Relaxed structures from a DFT study of Ta at the Σ13 (31-40)[0001] symmetric tilt grain boundary in hcp Ru

They can include metastable forms and reference structures, such as a clean host or a free molecule. Learned potentials proposed many of the starting structures, and made any amorphous part.

A slab (Ru143Ta, net moment 2.9 μB), relaxed in r2SCAN with the first 24 atoms held:
144
Lattice="8.5247 0 0 4.2623 9.7498 0 0 0 35.93" pbc="T T F"
Ru 5.33 7.684 16.009
Ru 9.592 7.684 16.009
Ru 3.198 2.045 16.14
Ru 7.461 2.045 16.14
Ru 1.067 0.569 16.972
Ru 5.33 0.569 16.972
Ru 3.198 4.705 17.089
Ru 7.461 4.705 17.089
Ru 5.33 3.214 17.297
Ru 9.592 3.214 17.297
Ru 3.198 7.139 17.406
Ru 7.461 7.139 17.406
Ru 3.198 2.265 18.526
Ru 7.461 2.265 18.526
Ru 5.33 8.091 18.634
Ru 9.592 8.091 18.634
Ru 7.461 9.581 18.842
Ru 11.723 9.581 18.842
Ru 5.33 5.447 18.957
Ru 9.592 5.447 18.957
Ru 3.198 6.922 19.791
Ru 7.461 6.922 19.791
Ru 5.33 2.812 19.922
Ru 9.592 2.812 19.922
Ru 5.328 7.522 6.499
Ru 9.591 7.522 6.499
Ru 3.197 1.688 6.7
Ru 7.46 1.688 6.7
Ru 1.067 0.05 7.06
Ru 5.329 0.05 7.06
Ru 3.198 4.258 7.247
Ru 7.46 4.258 7.247
Ru 5.329 2.834 7.649
Ru 9.591 2.834 7.649
Ru 3.196 6.952 7.862
Ru 7.459 6.952 7.862
Ru 5.329 5.445 8.272
Ru 9.592 5.445 8.272
Ru 7.46 9.542 8.494
Ru 11.722 9.542 8.494
Ru 5.329 8.072 8.981
Ru 9.591 8.072 8.981
Ru 3.198 2.462 9.142
Ru 7.46 2.462 9.142
Ru 1.067 0.968 9.569
Ru 5.329 0.969 9.569
Ru 3.198 5.078 9.764
Ru 7.461 5.078 9.764
Ru 5.329 3.585 10.224
Ru 9.591 3.585 10.224
Ru 7.46 7.688 10.482
Ru 11.723 7.688 10.482
Ru 5.329 6.185 10.864
Ru 9.592 6.185 10.864
Ru 3.198 0.563 11.078
Ru 7.46 0.563 11.078
Ru 5.329 8.827 11.578
Ru 9.591 8.827 11.578
Ru 3.198 3.193 11.772
Ru 7.46 3.193 11.772
Ru 1.067 1.683 12.152
Ru 5.329 1.683 12.152
Ru 3.198 5.81 12.367
Ru 7.46 5.81 12.367
Ru 5.329 4.322 12.872
Ru 9.591 4.322 12.872
Ru 7.46 8.441 13.09
Ru 11.722 8.441 13.09
Ru 5.329 6.936 13.441
Ru 9.592 6.936 13.441
Ru 3.198 1.294 13.648
Ru 7.46 1.294 13.648
Ru 5.329 9.572 14.221
Ru 9.592 9.572 14.221
Ru 3.198 3.932 14.377
Ru 7.46 3.932 14.377
Ru 1.067 2.425 14.73
Ru 5.33 2.424 14.73
Ru 3.198 6.528 14.931
Ru 7.46 6.527 14.931
Ru 5.329 5.077 15.479
Ru 9.592 5.077 15.478
Ru 7.46 9.199 15.752
Ru 11.723 9.199 15.752
Ru 3.198 4.327 20.176
Ru 7.461 4.327 20.176
Ru 1.067 0.205 20.45
Ru 5.329 0.203 20.456
Ru 3.196 1.657 21.003
Ru 7.463 1.657 21.003
Ru 5.33 7.304 21.203
Ru 9.592 7.304 21.2
Ru 7.458 8.809 21.552
Ru 11.724 8.809 21.552
Ru 5.329 4.702 21.708
Ru 9.592 4.701 21.706
Ru 3.198 6.175 22.287
Ru 7.46 6.175 22.287
Ru 1.067 2.074 22.494
Ru 5.329 2.07 22.489
Ru 3.2 3.572 22.837
Ru 7.458 3.572 22.836
Ru 5.329 9.201 23.061
Ru 9.591 9.203 23.051
Ru 3.199 0.939 23.562
Ru 7.459 0.939 23.562
Ru 5.33 6.566 23.785
Ru 9.592 6.565 23.787
Ru 7.462 8.072 24.164
Ru 11.721 8.072 24.164
Ru 9.591 3.956 24.348
Ru 5.328 3.963 24.351
Ru 3.195 5.443 24.856
Ru 7.463 5.443 24.856
Ru 1.067 1.314 25.064
Ru 5.329 1.316 25.063
Ru 3.199 2.819 25.444
Ru 7.46 2.819 25.443
Ru 5.329 8.475 25.702
Ru 9.591 8.476 25.695
Ru 3.203 0.208 26.18
Ru 7.455 0.208 26.18
Ru 5.329 5.83 26.367
Ru 9.591 5.824 26.357
Ru 3.209 7.338 26.805
Ru 7.448 7.338 26.805
Ru 5.328 3.21 26.946
Ru 9.591 3.196 26.951
Ru 3.194 4.678 27.44
Ru 7.463 4.677 27.439
Ru 1.067 0.586 27.637
Ru 5.329 0.59 27.67
Ru 3.203 2.087 28.059
Ru 7.453 2.087 28.058
Ru 5.329 7.708 28.29
Ta 9.591 7.725 28.335
Ru 7.403 9.195 28.717
Ru 11.779 9.194 28.717
Ru 5.329 4.915 28.874
Ru 9.591 4.942 28.903
Ru 3.223 6.507 29.289
Ru 7.435 6.506 29.289
Ru 5.329 2.634 29.439
Ru 9.591 2.622 29.429

A slab (Ru143Ta, net moment 1.1 μB), relaxed in r2SCAN with the first 24 atoms held:
144
Lattice="8.5247 0 0 4.2623 9.7498 0 0 0 35.93" pbc="T T F"
Ru 5.33 7.684 16.009
Ru 9.592 7.684 16.009
Ru 3.198 2.045 16.14
Ru 7.461 2.045 16.14
Ru 1.067 0.569 16.972
Ru 5.33 0.569 16.972
Ru 3.198 4.705 17.089
Ru 7.461 4.705 17.089
Ru 5.33 3.214 17.297
Ru 9.592 3.214 17.297
Ru 3.198 7.139 17.406
Ru 7.461 7.139 17.406
Ru 3.198 2.265 18.526
Ru 7.461 2.265 18.526
Ru 5.33 8.091 18.634
Ru 9.592 8.091 18.634
Ru 7.461 9.581 18.842
Ru 11.723 9.581 18.842
Ru 5.33 5.447 18.957
Ru 9.592 5.447 18.957
Ru 3.198 6.922 19.791
Ru 7.461 6.922 19.791
Ru 5.33 2.812 19.922
Ru 9.592 2.812 19.922
Ru 5.328 7.523 6.499
Ru 9.591 7.523 6.499
Ru 3.197 1.69 6.699
Ru 7.46 1.69 6.699
Ru 1.067 0.051 7.06
Ru 5.329 0.051 7.06
Ru 3.198 4.26 7.247
Ru 7.46 4.26 7.247
Ru 5.329 2.836 7.649
Ru 9.591 2.836 7.649
Ru 3.196 6.955 7.861
Ru 7.459 6.955 7.861
Ru 5.329 5.447 8.272
Ru 9.592 5.447 8.272
Ru 7.46 9.544 8.494
Ru 11.722 9.544 8.494
Ru 5.329 8.074 8.981
Ru 9.591 8.074 8.981
Ru 3.198 2.463 9.141
Ru 7.46 2.463 9.141
Ru 1.067 0.97 9.569
Ru 5.329 0.97 9.569
Ru 3.198 5.08 9.763
Ru 7.461 5.08 9.763
Ru 5.329 3.586 10.224
Ru 9.591 3.586 10.224
Ru 7.46 7.69 10.482
Ru 11.723 7.69 10.482
Ru 5.329 6.187 10.864
Ru 9.592 6.187 10.864
Ru 3.198 0.564 11.078
Ru 7.46 0.564 11.078
Ru 5.329 8.828 11.578
Ru 9.591 8.828 11.578
Ru 3.198 3.194 11.771
Ru 7.46 3.194 11.771
Ru 1.067 1.684 12.152
Ru 5.329 1.684 12.152
Ru 3.198 5.811 12.367
Ru 7.46 5.811 12.367
Ru 5.329 4.323 12.873
Ru 9.591 4.323 12.872
Ru 7.46 8.441 13.09
Ru 11.722 8.442 13.09
Ru 5.329 6.937 13.441
Ru 9.592 6.937 13.441
Ru 3.198 1.294 13.648
Ru 7.46 1.294 13.648
Ru 5.329 9.572 14.221
Ru 9.592 9.572 14.221
Ru 3.198 3.932 14.377
Ru 7.46 3.933 14.377
Ru 1.067 2.425 14.729
Ru 5.33 2.425 14.729
Ru 3.198 6.528 14.93
Ru 7.46 6.528 14.93
Ru 5.329 5.077 15.479
Ru 9.592 5.077 15.479
Ru 7.46 9.199 15.753
Ru 11.723 9.199 15.753
Ru 3.198 4.327 20.178
Ru 7.46 4.326 20.177
Ru 1.067 0.203 20.454
Ru 5.33 0.203 20.454
Ru 3.198 1.653 21.001
Ru 7.461 1.655 21.002
Ru 5.33 7.302 21.202
Ru 9.591 7.302 21.203
Ru 7.46 8.807 21.554
Ru 11.722 8.807 21.563
Ru 5.328 4.7 21.708
Ru 9.592 4.7 21.708
Ru 3.198 6.17 22.283
Ru 7.46 6.173 22.284
Ru 1.065 2.068 22.49
Ru 5.33 2.068 22.489
Ru 3.198 3.568 22.835
Ru 7.46 3.573 22.842
Ru 5.331 9.204 23.058
Ru 9.589 9.203 23.058
Ru 3.198 0.943 23.569
Ru 7.46 0.938 23.563
Ru 5.329 6.564 23.78
Ru 9.591 6.564 23.78
Ru 7.46 8.072 24.161
Ru 11.722 8.077 24.154
Ru 5.326 3.957 24.351
Ru 9.594 3.956 24.351
Ru 7.46 5.441 24.849
Ru 3.197 5.445 24.861
Ru 1.064 1.312 25.07
Ru 5.332 1.312 25.07
Ru 3.198 2.808 25.438
Ru 7.46 2.821 25.443
Ru 5.323 8.463 25.709
Ru 9.596 8.463 25.709
Ru 3.198 0.208 26.173
Ru 7.46 0.21 26.182
Ru 5.332 5.849 26.375
Ru 9.588 5.849 26.375
Ru 3.197 7.314 26.776
Ru 7.459 7.348 26.796
Ru 5.322 3.201 26.947
Ru 9.596 3.201 26.946
Ru 3.197 4.677 27.433
Ru 7.459 4.683 27.41
Ru 1.066 0.585 27.66
Ru 5.33 0.585 27.66
Ru 3.196 2.082 28.076
Ru 7.459 2.092 28.066
Ru 5.306 7.702 28.294
Ru 9.613 7.702 28.294
Ru 7.46 9.147 28.684
Ru 11.722 9.225 28.711
Ru 5.381 4.937 28.891
Ru 9.537 4.937 28.89
Ru 7.459 6.591 29.231
Ta 3.197 6.486 29.279
Ru 5.313 2.638 29.438
Ru 9.609 2.637 29.437

A slab (Ru143Ta, net moment 1.8 μB), relaxed in r2SCAN with the first 24 atoms held:
144
Lattice="8.5247 0 0 4.2623 9.7498 0 0 0 35.93" pbc="T T F"
Ru 5.33 7.684 16.009
Ru 9.592 7.684 16.009
Ru 3.198 2.045 16.14
Ru 7.461 2.045 16.14
Ru 1.067 0.569 16.972
Ru 5.33 0.569 16.972
Ru 3.198 4.705 17.089
Ru 7.461 4.705 17.089
Ru 5.33 3.214 17.297
Ru 9.592 3.214 17.297
Ru 3.198 7.139 17.406
Ru 7.461 7.139 17.406
Ru 3.198 2.265 18.526
Ru 7.461 2.265 18.526
Ru 5.33 8.091 18.634
Ru 9.592 8.091 18.634
Ru 7.461 9.581 18.842
Ru 11.723 9.581 18.842
Ru 5.33 5.447 18.957
Ru 9.592 5.447 18.957
Ru 3.198 6.922 19.791
Ru 7.461 6.922 19.791
Ru 5.33 2.812 19.922
Ru 9.592 2.812 19.922
Ru 5.329 7.522 6.499
Ru 9.59 7.522 6.499
Ru 3.197 1.688 6.7
Ru 7.46 1.688 6.7
Ru 1.066 0.05 7.06
Ru 5.329 0.05 7.06
Ru 3.198 4.258 7.247
Ru 7.46 4.258 7.247
Ru 5.329 2.834 7.649
Ru 9.591 2.834 7.649
Ru 3.196 6.953 7.861
Ru 7.459 6.953 7.862
Ru 5.329 5.445 8.273
Ru 9.592 5.445 8.273
Ru 7.46 9.542 8.494
Ru 11.722 9.543 8.494
Ru 5.329 8.072 8.981
Ru 9.591 8.072 8.981
Ru 3.198 2.462 9.142
Ru 7.46 2.462 9.142
Ru 1.067 0.969 9.569
Ru 5.329 0.969 9.569
Ru 3.198 5.079 9.764
Ru 7.461 5.079 9.764
Ru 5.329 3.585 10.224
Ru 9.591 3.585 10.224
Ru 7.46 7.689 10.482
Ru 11.723 7.689 10.482
Ru 5.329 6.185 10.864
Ru 9.592 6.185 10.864
Ru 3.198 0.563 11.078
Ru 7.46 0.563 11.078
Ru 5.329 8.827 11.578
Ru 9.591 8.827 11.578
Ru 3.198 3.193 11.772
Ru 7.46 3.193 11.772
Ru 1.067 1.683 12.152
Ru 5.329 1.683 12.152
Ru 3.198 5.81 12.367
Ru 7.46 5.81 12.367
Ru 5.329 4.322 12.873
Ru 9.591 4.322 12.872
Ru 7.46 8.441 13.09
Ru 11.722 8.441 13.09
Ru 5.329 6.936 13.441
Ru 9.591 6.936 13.441
Ru 3.198 1.294 13.648
Ru 7.46 1.294 13.648
Ru 5.329 9.572 14.221
Ru 9.591 9.572 14.222
Ru 3.198 3.932 14.377
Ru 7.46 3.932 14.377
Ru 1.067 2.425 14.729
Ru 5.33 2.425 14.73
Ru 3.198 6.528 14.931
Ru 7.46 6.528 14.931
Ru 5.329 5.077 15.48
Ru 9.592 5.077 15.479
Ru 7.46 9.199 15.753
Ru 11.723 9.199 15.753
Ru 3.199 4.326 20.179
Ru 7.46 4.326 20.179
Ru 1.067 0.204 20.452
Ru 5.329 0.203 20.454
Ru 3.199 1.655 21
Ru 7.46 1.655 21
Ru 5.33 7.297 21.199
Ru 9.592 7.3 21.206
Ru 7.459 8.807 21.558
Ru 11.724 8.807 21.558
Ru 5.329 4.695 21.716
Ru 9.592 4.698 21.71
Ru 3.2 6.166 22.282
Ru 7.458 6.166 22.282
Ru 1.067 2.065 22.488
Ru 5.329 2.066 22.491
Ru 3.196 3.568 22.845
Ru 7.463 3.568 22.845
Ru 5.329 9.201 23.057
Ru 9.591 9.2 23.058
Ru 3.199 0.937 23.559
Ru 7.459 0.937 23.559
Ru 5.329 6.559 23.777
Ru 9.592 6.562 23.771
Ru 7.46 8.069 24.159
Ru 11.723 8.069 24.159
Ru 5.329 3.955 24.359
Ru 9.591 3.956 24.364
Ru 3.197 5.442 24.855
Ru 7.461 5.442 24.855
Ru 1.067 1.31 25.058
Ru 5.33 1.315 25.065
Ru 3.195 2.813 25.457
Ru 7.464 2.813 25.457
Ru 5.328 8.459 25.7
Ru 9.591 8.459 25.706
Ru 3.203 0.206 26.159
Ru 7.456 0.206 26.16
Ru 5.329 5.851 26.366
Ru 9.591 5.854 26.367
Ru 7.457 7.331 26.806
Ru 11.725 7.331 26.806
Ru 9.591 3.165 26.941
Ru 5.328 3.184 26.961
Ru 3.197 4.677 27.444
Ru 7.461 4.677 27.443
Ru 1.067 0.575 27.636
Ru 5.329 0.585 27.658
Ru 3.185 2.076 28.067
Ru 7.472 2.076 28.067
Ru 5.329 7.728 28.259
Ru 9.591 7.716 28.298
Ru 7.464 9.153 28.68
Ru 11.717 9.153 28.68
Ru 5.329 4.921 28.877
Ta 9.589 5.023 28.948
Ru 3.258 6.589 29.271
Ru 7.399 6.59 29.272
Ru 5.329 2.639 29.445
Ru 9.592 2.578 29.463
